Relaxed point defects in GaGe2Bi (I-42d)

Each is one defect in a periodic cell, named by the atoms that it adds and removes. Nearby atoms may have rearranged, and its site needn't be the most stable one. Unless it was free, the lattice is the bulk crystal's, which may come from another functional.

One Ga vacancy (Bi12Ga11Ge24), relaxed in r2SCAN+rVV10:
47
Lattice="2.9977 -8.9932 -6.0313 2.9977 8.9932 -6.0313 11.991 23.9819 0" pbc="T T T"
Ge 10.743 10.476 -10.567
Ge 16.794 22.523 -10.623
Bi 8.999 12.006 -9.083
Ga 12.017 14.933 -9.075
Bi 15.005 23.982 -9.076
Ga 5.993 3.04 -9.043
Bi 9.001 5.957 -9.008
Bi 14.967 17.959 -9.005
Ge 4.51 -4.227 -7.58
Ge 4.491 1.754 -7.552
Ge 10.515 7.758 -7.558
Ge 10.489 19.72 -7.554
Ge 13.503 22.238 -7.552
Ge 7.439 4.282 -7.46
Ge 7.528 10.257 -7.488
Ge 10.516 13.72 -7.53
Ge 13.503 16.154 -7.482
Bi 5.852 6.228 -6.256
Ge 3.213 8.831 -6.208
Bi 12.039 11.959 -6.054
Ga 14.984 27.044 -6.069
Bi 5.99 -0.012 -6.047
Ga 9.012 8.936 -5.989
Bi 5.954 11.987 -6.03
Ga 8.982 14.972 -6.047
Bi 12.001 17.982 -6.016
Ga 14.954 20.921 -6.043
Bi 11.954 23.948 -6.041
Ge 4.343 4.56 -4.633
Ge 7.718 7.388 -4.571
Ge 13.674 25.53 -4.591
Ge 4.261 -1.579 -4.538
Ge 4.175 10.443 -4.548
Ge 10.264 10.48 -4.524
Ge 7.735 13.472 -4.534
Ge 10.237 16.475 -4.543
Ge 13.66 19.53 -4.47
Ge 10.309 22.37 -4.472
Ga 3.222 0.221 -3.239
Ga 3.034 5.978 -3.087
Bi 6.015 8.977 -3.062
Ga 9.004 11.984 -3.022
Ga 9.03 18.003 -3.021
Bi 12.226 21.255 -2.82
Ge 10.6 19.341 -1.645
Ge 4.508 7.234 -1.544
Ga 5.996 11.991 -0.004

One Ge vacancy (Bi12Ga12Ge23), relaxed in r2SCAN+rVV10:
47
Lattice="2.9977 -8.9932 -6.0313 2.9977 8.9932 -6.0313 11.991 23.9819 0" pbc="T T T"
Ge 10.726 10.504 -10.547
Ge 16.773 22.446 -10.474
Bi 9.054 5.99 -9.1
Ga 12.005 14.999 -9.059
Bi 15.046 18.066 -9.051
Bi 14.971 23.964 -9.054
Bi 8.986 11.984 -8.999
Ga 5.804 3.211 -8.862
Ge 4.59 7.716 -7.559
Ge 13.51 16.32 -7.579
Ge 10.431 19.647 -7.641
Ge 4.628 -4.282 -7.485
Ge 4.515 1.648 -7.507
Ge 7.568 4.28 -7.536
Ge 10.475 7.761 -7.534
Ge 10.521 13.749 -7.543
Ge 13.468 22.215 -7.545
Ge 7.425 10.339 -7.421
Ga 14.806 14.756 -6.233
Ga 3.064 -2.983 -6.097
Bi 11.93 17.965 -6.055
Ga 9.042 20.931 -6.053
Bi 6.056 -0.073 -6.025
Ga 3.033 2.992 -6.022
Bi 6.068 6.008 -5.981
Ga 8.966 9.006 -6.027
Bi 12.025 11.99 -6.038
Ga 8.985 14.941 -6.029
Bi 12.004 23.999 -6.042
Bi 5.7 11.805 -5.804
Ge 7.666 13.376 -4.637
Ge 13.749 19.482 -4.632
Ge 10.245 22.492 -4.552
Ge 4.249 -1.501 -4.507
Ge 4.285 4.497 -4.524
Ge 10.238 10.5 -4.522
Ge 10.206 16.458 -4.511
Ge 13.749 25.481 -4.508
Ge 7.711 7.613 -4.411
Bi 5.744 9.172 -3.232
Ga 3.077 0.056 -2.996
Ga 3.098 5.98 -2.953
Ga 8.95 12.003 -3.031
Ga 8.991 18.002 -3.013
Bi 12.012 20.98 -3.031
Ge 4.64 7.286 -1.559
Ge 10.527 19.225 -1.507

One Bi vacancy (Bi11Ga12Ge24), relaxed in r2SCAN+rVV10:
47
Lattice="2.9977 -8.9932 -6.0313 2.9977 8.9932 -6.0313 11.991 23.9819 0" pbc="T T T"
Ge 10.545 10.331 -10.768
Ge 16.706 22.528 -10.56
Bi 8.921 6.05 -9.084
Bi 8.998 11.925 -9.099
Ga 12.012 15.041 -9.109
Ga 5.954 2.94 -9.006
Bi 14.986 17.981 -9.043
Bi 15.006 23.992 -8.953
Ge 7.5 4.217 -7.561
Ge 4.52 7.719 -7.556
Ge 10.469 7.725 -7.55
Ge 7.491 10.221 -7.553
Ge 10.51 13.726 -7.63
Ge 10.361 19.613 -7.626
Ge 13.497 16.211 -7.51
Ge 13.463 22.18 -7.538
Ge 4.474 -4.283 -7.425
Ge 4.667 1.602 -7.349
Ge 6.032 -0.063 -6.119
Bi 12 18.023 -6.062
Ga 14.976 26.936 -6.081
Ga 3.008 -2.922 -5.951
Bi 6.058 6.012 -6.033
Ga 3.069 9.018 -6.013
Ga 8.972 8.971 -6.023
Bi 5.984 11.903 -5.975
Bi 11.989 11.97 -6.043
Ga 8.965 20.904 -6.038
Bi 11.961 23.953 -6.042
Ga 9.242 14.769 -5.814
Ge 4.403 -1.313 -4.699
Ge 4.303 4.461 -4.581
Ge 10.226 10.484 -4.521
Ge 7.667 13.47 -4.482
Ge 10.292 16.532 -4.482
Ge 13.76 19.47 -4.5
Ge 10.201 22.436 -4.543
Ge 13.73 25.459 -4.542
Ge 7.655 7.598 -4.432
Ge 4.3 10.388 -4.373
Ga 2.76 5.758 -3.204
Ga 3.025 -0.024 -3.063
Ga 8.88 18.032 -3.093
Ga 8.937 11.94 -2.996
Bi 11.979 20.974 -3.023
Bi 5.736 8.672 -2.718
Ge 10.462 19.188 -1.564
